Relaxed surfaces of TbInF4 (P3m1)

Miller indices refer to the conventional cell with roughly a = 4.0 Å, c = 7.0 Å. A slab's termination, or an adsorbate's site, needn't be the most stable one. Unless it was free, the lattice is the bulk crystal's, which may come from another functional.

A (0001) slab (16 F, 4 In and 4 Tb atoms), relaxed in r2SCAN with the first 6 atoms held:
24
Lattice="3.9594 0 0 0 6.8579 0 0 0 30.3167" pbc="T T F"
F 0 0 13.649
F 1.98 3.429 13.649
In 0 2.286 15.158
In 1.98 5.715 15.158
F 0 0 16.752
F 1.98 3.429 16.752
In 1.98 5.734 7.96
F 0 6.417 9.293
F 1.98 4.046 9.404
F 1.98 1.203 10.788
F 0 4.523 11.347
Tb 1.98 3.408 11.489
Tb 0 6.85 11.465
F 1.98 5.818 11.896
F 0 2.195 11.972
F 0 4.633 18.435
F 1.98 1.081 18.499
Tb 1.98 3.444 18.907
Tb 0 6.855 18.958
F 0 2.343 19.209
F 1.98 5.656 19.536
F 0 0.397 21.092
F 1.98 2.924 21.061
In 0 2.186 22.403

A (0001) slab (8 F, 2 In and 2 Tb atoms), relaxed in r2SCAN with the first 4 atoms held:
12
Lattice="3.9594 0 0 -1.9797 3.429 0 0 0 28.7232" pbc="T T F"
F 0 0 12.056
In 0 2.286 13.565
F 0 0 15.158
F 1.98 1.143 16.889
F 0 0 7.684
F 1.98 1.143 9.478
Tb 0 0 9.728
F 0 2.286 10.482
Tb 0 0 17.219
F 0 2.286 17.93
F 0 0 19.512
In 0 2.286 20.729
